Relaxed structures from a DFT study of an O vacancy near the interface of HfO2 on GaN(0001)

They can include metastable forms and reference structures, such as a clean host or a free molecule. Learned potentials proposed many of the starting structures, and made any amorphous part.

A periodic cell (Ga150H8Hf72N150O145, charge +2), relaxed in HSE06:
525
Lattice="11.037 11.47 0 -11.92 11.47 0 0.3635 -0.1144 23.3649" pbc="T T T"
N -2.523 2.604 0.085
N 2.575 3.991 0.108
N -6.601 6.406 0.15
N 4.893 6.394 0.111
N -1.215 7.871 0.068
N -10.482 10.253 0.129
N 1.002 10.259 0.1
N -5.199 11.898 0.075
N 6.284 11.9 0.087
N -2.971 14.076 0.081
N -6.139 14.854 0.071
N 5.332 14.865 0.083
N 2.126 15.456 0.118
N -0.946 16.196 0.149
N -1.668 19.341 0.1
N 0.575 1.594 0.189
N -0.5 4.721 0.156
N 1.848 7.033 0.189
N -4.47 8.645 0.199
N 7.009 8.641 0.217
N -7.32 9.351 0.232
N 4.174 9.351 0.204
N 0.142 13.086 0.179
N 1.389 18.496 0.162
N -3.469 5.644 0.268
N -2.141 10.935 0.318
N 9.335 10.93 0.337
N -3.91 17.11 0.275
N -8.253 12.453 0.367
N 3.229 12.459 0.366
Ga 4.383 4.576 0.724
Ga 0.55 8.439 0.706
Ga -2.643 9.079 0.712
Ga 3.927 16.051 0.734
Ga 0.109 19.9 0.72
Ga -3.094 20.551 0.736
Ga -0.74 2.912 0.835
Ga -3.933 3.796 0.781
Ga 1.258 5.26 0.817
Ga -1.64 6.117 0.819
Ga 5.843 10.084 0.85
Ga -8.685 10.605 0.788
Ga 2.804 10.604 0.763
Ga -3.433 12.319 0.787
Ga 8.047 12.317 0.797
Ga -1.19 14.387 0.825
Ga -4.371 15.261 0.783
Ga 0.813 16.729 0.816
Ga -2.087 17.578 0.835
Ga -4.841 6.868 0.949
Ga 3.577 7.626 0.912
Ga -5.63 10.089 0.851
Ga -6.526 13.103 0.867
Ga 4.952 13.108 0.871
Ga -9.672 13.677 0.901
Ga 1.81 13.679 0.912
Ga 3.096 19.081 0.927
Ga -11.813 11.393 0.996
Ga -0.326 11.407 0.967
Ga -5.283 18.334 0.953
N 4.444 4.58 2.721
N 0.511 8.4 2.706
N -2.595 9.14 2.714
N 3.999 16.052 2.729
N 0.066 19.865 2.721
N -3.038 20.608 2.734
N -0.802 3.005 2.797
N -3.905 3.82 2.752
N 1.355 5.319 2.771
N -1.702 6.107 2.775
N 3.582 7.628 2.831
N -5.654 9.98 2.799
N 5.826 9.98 2.801
N -8.752 10.672 2.773
N 2.731 10.671 2.756
N -3.454 12.236 2.752
N 8.027 12.236 2.759
N -6.542 13.015 2.801
N 4.939 13.017 2.803
N -9.652 13.733 2.834
N 1.828 13.734 2.842
N -1.247 14.478 2.794
N -4.347 15.288 2.756
N 0.91 16.79 2.775
N -2.146 17.574 2.788
N 3.128 19.098 2.843
N -4.815 6.863 2.85
N -0.373 11.423 2.868
N -5.255 18.329 2.855
N -0.817 22.888 2.893
Ga -2.58 2.54 3.412
Ga 2.697 4.063 3.406
Ga -0.399 4.806 3.414
Ga -3.459 5.594 3.427
Ga 4.89 6.337 3.434
Ga 1.795 7.111 3.396
Ga -1.256 7.9 3.379
Ga -4.345 8.672 3.41
Ga 7.13 8.67 3.417
Ga -7.422 9.425 3.416
Ga 4.058 9.427 3.411
Ga -10.501 10.141 3.436
Ga 0.98 10.148 3.418
Ga -2.166 10.916 3.402
Ga 9.308 10.914 3.42
Ga -5.21 11.748 3.43
Ga 6.269 11.748 3.431
Ga -8.311 12.455 3.413
Ga 3.169 12.454 3.407
Ga -3.022 14.008 3.414
Ga -6.124 14.807 3.397
Ga 5.354 14.812 3.396
Ga 2.252 15.536 3.413
Ga -0.841 16.274 3.422
Ga -3.902 17.059 3.436
Ga 4.446 17.811 3.436
Ga 1.346 18.577 3.417
Ga -1.701 19.366 3.396
Ga 0.504 1.75 3.469
Ga 0.06 13.222 3.462
N 0.494 1.76 5.409
N 2.703 4.065 5.365
N -0.393 4.819 5.378
N -3.471 5.597 5.379
N 4.909 6.355 5.379
N 1.809 7.113 5.362
N -1.267 7.889 5.35
N 7.128 8.65 5.377
N -4.35 8.653 5.368
N -7.435 9.407 5.372
N 4.046 9.409 5.369
N 0.95 10.163 5.374
N -2.157 10.928 5.36
N 9.319 10.923 5.377
N -5.224 11.712 5.374
N 6.258 11.711 5.376
N -8.321 12.46 5.366
N 3.159 12.463 5.359
N 0.052 13.234 5.403
N -3.027 13.999 5.382
N 8.452 14 5.375
N -6.119 14.78 5.354
N 5.361 14.786 5.352
N 2.259 15.54 5.372
N -0.837 16.29 5.387
N -3.914 17.061 5.39
N 4.466 17.828 5.382
N 1.363 18.582 5.38
N -1.713 19.354 5.37
N 0.506 21.625 5.391
Ga 2.272 2.27 5.982
Ga -0.826 3.042 6.027
Ga 4.471 4.573 5.988
Ga 1.373 5.332 6.002
Ga -1.705 6.111 6.003
Ga -4.803 6.876 6.007
Ga 6.675 6.872 6.009
Ga 3.578 7.63 5.991
Ga 0.489 8.385 6.007
Ga 8.885 9.148 6.036
Ga -2.59 9.153 6.018
Ga -5.673 9.923 6.003
Ga 5.808 9.923 6.006
Ga -8.762 10.673 5.999
Ga 2.718 10.679 5.989
Ga -0.389 11.438 5.99
Ga 11.088 11.434 6
Ga -3.462 12.206 6.01
Ga 8.019 12.211 6.013
Ga -6.552 12.983 5.975
Ga 4.928 12.988 5.966
Ga 1.83 13.741 5.978
Ga -1.265 14.513 6.034
Ga -4.353 15.274 6.006
Ga 7.129 15.281 5.995
Ga 4.03 16.047 5.992
Ga 0.926 16.802 6.017
Ga -2.149 17.574 6.023
Ga 3.134 19.1 6.003
Ga 0.042 19.849 6.029
N 2.27 2.269 7.932
N 4.481 4.576 7.931
N -8.774 10.669 7.949
N 2.71 10.68 7.938
N -0.393 11.454 7.947
N -6.548 12.967 7.922
N 4.938 12.973 7.908
N 1.83 13.741 7.926
N 4.038 16.046 7.937
N -0.821 3.042 8.003
N 1.374 5.328 7.974
N -1.713 6.108 7.967
N -4.81 6.88 7.972
N 6.667 6.876 7.974
N 3.573 7.625 7.957
N 0.48 8.384 7.968
N 8.879 9.149 8.004
N -2.594 9.158 7.979
N -5.685 9.914 7.955
N 5.8 9.912 7.965
N 11.083 11.447 7.958
N -3.465 12.188 7.966
N 8.021 12.197 7.97
N -1.257 14.517 8.011
N -4.351 15.266 7.969
N 7.138 15.276 7.951
N 0.921 16.801 7.989
N -2.164 17.567 7.995
N 3.125 19.097 7.969
N 0.025 19.844 7.993
Ga 2.728 4.048 8.539
Ga -8.316 12.463 8.529
Ga 3.172 12.475 8.523
Ga -6.138 14.749 8.543
Ga 5.359 14.753 8.531
Ga 2.277 15.52 8.541
Ga 0.519 1.747 8.582
Ga -0.401 4.845 8.613
Ga -3.483 5.603 8.583
Ga 4.9 6.356 8.585
Ga 1.811 7.12 8.587
Ga -1.289 7.884 8.635
Ga -4.36 8.667 8.635
Ga 7.114 8.651 8.65
Ga -7.442 9.408 8.596
Ga 4.03 9.41 8.577
Ga 0.932 10.184 8.55
Ga -2.133 10.928 8.634
Ga 9.339 10.927 8.642
Ga -5.24 11.687 8.587
Ga 6.245 11.698 8.572
Ga 0.085 13.219 8.588
Ga -3.032 13.965 8.57
Ga 8.438 13.978 8.582
Ga -0.843 16.315 8.649
Ga -3.94 17.067 8.597
Ga 4.457 17.829 8.592
Ga 1.366 18.588 8.611
Ga 0.486 21.644 8.564
Ga -1.74 19.34 8.666
N 3.199 12.482 10.449
N 2.774 4.035 10.486
N -3.506 5.6 10.541
N 4.014 9.413 10.54
N 0.929 10.196 10.487
N -5.241 11.678 10.543
N 6.255 11.69 10.524
N -8.305 12.464 10.456
N -3.03 13.935 10.542
N -6.146 14.739 10.484
N 5.369 14.739 10.46
N 2.311 15.509 10.48
N 0.475 21.648 10.502
N 0.548 1.754 10.564
N -0.4 4.847 10.616
N 4.873 6.361 10.553
N 1.793 7.107 10.574
N -1.293 7.882 10.596
N -4.374 8.688 10.595
N 7.092 8.657 10.63
N -7.456 9.414 10.558
N -2.111 10.935 10.604
N 9.356 10.929 10.613
N 0.119 13.23 10.569
N 8.435 13.957 10.564
N -3.991 17.052 10.562
N 4.43 17.83 10.562
N 1.343 18.579 10.599
N -1.76 19.322 10.642
N -0.848 16.325 10.678
Ga -4.382 15.221 11.003
Ga 2.347 2.263 11.087
Ga -0.816 3.026 11.055
Ga 1.431 5.265 11.075
Ga -4.822 6.904 11.141
Ga 0.469 8.443 11.1
Ga -8.792 10.704 11.077
Ga 2.695 10.726 11.06
Ga -6.557 12.961 11.145
Ga 4.944 12.978 11.147
Ga 1.924 13.738 11.11
Ga -1.255 14.486 11.069
Ga 7.099 15.27 11.054
Ga 4.073 16.006 11.112
Ga 1.008 16.742 11.131
Ga 0.008 19.901 11.128
Ga 4.522 4.565 11.158
Ga 6.62 6.882 11.205
Ga 3.557 7.645 11.159
Ga 5.755 9.964 11.197
Ga -0.347 11.441 11.242
Ga 11.123 11.434 11.239
Ga -3.494 12.129 11.166
Ga 7.992 12.148 11.18
Ga 3.113 19.123 11.184
Ga -1.776 6.125 11.289
Ga -2.603 9.157 11.337
Ga -5.719 9.943 11.282
Ga -2.274 17.568 11.338
Ga 8.868 9.157 11.357
O 2.532 11.027 12.85
O -0.88 2.781 12.911
O 1.944 5.172 12.883
H -2.614 9.242 12.893
H 8.859 9.228 12.912
O -8.99 10.997 12.867
O -6.655 12.856 12.947
O -1.314 14.239 12.925
O -4.402 15.022 12.865
O 7.089 15.199 12.941
O 4.357 15.722 12.944
O 1.614 16.719 12.943
O 2.467 2.408 13.013
O -5.075 6.918 12.992
O 0.717 8.594 12.963
O 4.919 12.808 12.951
O 2.068 13.858 13.011
O 0.171 20.066 13.006
O -2.144 6.233 13.081
O 6.222 6.846 13.119
O 3.484 7.738 13.065
O 5.588 10.026 13.078
O -11.608 11.507 13.116
O -0.092 11.522 13.118
O -3.64 12.058 13.11
O 7.878 12.114 13.123
O -7.11 15.995 13.077
O -2.898 17.605 13.107
O 2.939 19.33 13.075
O -5.858 9.955 13.157
Hf 1.616 6.986 13.835
Hf -3.069 13.871 13.907
Hf 8.387 13.992 13.889
Hf 1.108 18.494 13.881
Hf 0.627 1.847 13.999
Hf 0.286 13.369 13.962
Hf -5.184 16.475 14.048
Hf -5.06 5.136 14.084
Hf 5.209 8.348 14.063
Hf 3.185 4.074 14.184
Hf -6.353 8.057 14.186
Hf -8.001 12.222 14.175
Hf 3.507 12.303 14.158
Hf -10.25 10.153 14.346
Hf 1.282 10.163 14.303
Hf 2.896 15.794 14.329
O -0.507 17.432 14.639
O 4.259 17.526 14.631
O 0.051 5.982 14.723
Hf -4.579 11.043 14.673
Hf 6.978 11.202 14.733
O 6.934 9.116 14.899
Hf -1.978 6.176 15.014
O -4.638 8.97 14.977
O -3.151 15.59 14.996
Hf -2.474 17.684 15.043
O -2.368 4.085 15.085
O 3.16 10.424 15.117
O -10.036 12.228 15.124
O 1.47 12.253 15.136
O 1.441 3.345 15.22
O 2.742 5.83 15.219
O -8.384 10.396 15.173
O 1.042 14.853 15.186
O -0.989 1.78 15.361
O 1.567 8.249 15.399
O -1.469 13.319 15.352
O -7.963 13.955 15.441
O 1.958 17.35 15.42
O -6.349 11.857 15.519
O -4.148 13.164 15.548
O 7.359 13.207 15.543
O 3.536 14.007 15.452
O 1.019 19.709 15.482
O -3.98 6.266 15.567
O 5.15 11.895 15.564
O -5.948 15.633 15.643
O -4.494 17.828 15.563
O -0.071 10.139 15.796
O 5.604 15.56 15.769
O -0.583 21.593 15.815
O -2.888 10.694 15.859
O 4.421 8.338 15.96
O 8.58 10.768 15.953
O -7.174 8.369 16.129
O -1.733 7.936 16.235
O -2.235 19.407 16.233
Hf 0.742 4.925 16.349
Hf 0.245 16.378 16.307
Hf -3.606 8.828 16.658
Hf 7.832 8.858 16.658
Hf -1.16 11.614 16.669
Hf 10.338 11.63 16.717
Hf -5.936 13.711 16.666
Hf 5.565 13.705 16.726
O -1.968 16.664 16.792
Hf -2.082 3.119 16.928
O -1.413 5.305 16.897
Hf 3.054 7.113 16.885
Hf -7.263 10.387 16.858
Hf 4.178 10.363 16.865
Hf -2.593 14.556 16.879
Hf 2.094 13.671 17.038
Hf 2.553 18.574 16.986
Hf 0.083 8.547 17.141
O -5.215 10.189 17.085
O 6.237 10.167 17.108
Hf -9.379 13.688 17.072
O 4.699 5.851 17.215
Hf -0.431 20.031 17.214
O 2.467 4.366 17.329
O 0.982 6.648 17.305
O 4.197 17.288 17.296
Hf -4.821 5.451 17.399
O 1.972 15.787 17.354
Hf -5.226 16.96 17.392
O 0.413 12.662 17.538
O -4.438 14.937 17.519
O 0.231 18.011 17.505
O 0.884 1.195 17.581
O -0.071 3.594 17.625
O 7.126 14.947 17.582
O -0.571 15.051 17.59
O 2.246 8.96 17.739
O -8.35 11.996 17.711
O 3.139 11.973 17.698
O -4.621 7.5 17.866
O 6.913 7.521 17.901
O 1.599 20.321 17.875
O -2.123 12.884 18.004
O 9.399 12.9 18.05
O -7.466 14.329 18.072
O 3.983 14.278 18.103
O -0.852 10.152 18.161
O -1.239 21.662 18.221
O -5.805 12.39 18.292
O 5.718 12.399 18.356
O -3.312 9.555 18.658
O 8.23 9.58 18.652
Hf 3.85 4.783 18.785
O -3.078 5.86 18.848
O -7.037 9.803 18.821
Hf 3.367 16.182 18.809
Hf -1.535 17.076 18.83
O -3.496 17.272 18.77
Hf -1.157 5.593 18.915
O 4.477 9.848 18.856
O 3.137 6.751 18.963
O 2.625 18.157 19.048
O -0.664 7.559 19.063
Hf -5.102 10.589 19.143
O -1.488 19.111 19.101
Hf 0.072 2.257 19.216
Hf 6.417 10.571 19.157
Hf -0.395 13.723 19.188
O 5.42 16.307 19.238
O -6.044 16.371 19.226
O 2.173 2.755 19.305
O 1.658 14.218 19.331
O -1.428 3.676 19.647
Hf 3.918 12.574 19.63
Hf -7.567 12.666 19.614
O -1.85 15.188 19.628
Hf -3.75 7.599 19.741
Hf -8.615 8.89 19.72
Hf 2.917 8.854 19.664
Hf -3.976 19.06 19.707
Hf -1.823 10.447 19.919
Hf 9.673 10.476 19.966
O -0.055 0.568 20.34
O 2.36 10.645 20.325
O -0.489 11.992 20.269
O 6.485 8.921 20.435
O -9.117 10.663 20.39
O -3.55 11.62 20.418
O 7.945 11.632 20.436
O -5.084 8.968 20.492
O 5.307 11.509 20.738
O -6.192 11.561 20.701
O 5.11 13.946 20.7
O -6.336 13.995 20.661
O 1.446 5.157 20.8
O -2.378 8.613 20.83
O 0.924 16.557 20.815
O 0.922 19.322 20.846
O 3.956 4.708 20.943
O 1.464 7.903 20.9
O 3.465 16.145 20.956
O -1.85 17.367 21.031
O -2.855 20.209 20.992
O -1.379 5.863 21.072
O -7.486 7.889 21.127
O 4.074 7.872 21.081
Hf -5.745 15.9 21.14
O -4.669 6.459 21.199
Hf -0.554 7.786 21.241
O -0.337 9.829 21.235
Hf 5.698 15.85 21.156
O -4.989 17.933 21.18
O -0.731 21.322 21.245
O 0.231 2.888 21.276
O -8.948 12.949 21.304
O 2.518 12.911 21.293
O -0.275 14.287 21.279
O -3.975 14.88 21.265
O 7.486 14.874 21.281
Hf -1.063 19.287 21.306
Hf 2.178 3.361 21.436
Hf 2.712 6.448 21.539
Hf -4.802 12.817 21.49
Hf 6.676 12.799 21.501
Hf 1.672 14.772 21.459
Hf 2.201 17.877 21.474
Hf 1.032 11.349 21.572
Hf -10.449 11.39 21.628
Hf -1.479 3.898 21.698
Hf -1.921 15.395 21.669
Hf -5.748 8.042 22.128
Hf 5.823 8.034 22.065
H -3.209 5.763 22.643
H -1.675 10.834 22.674
H 9.805 10.818 22.694
H -7.941 12.435 22.714
H 3.533 12.45 22.715
H -3.65 17.235 22.651
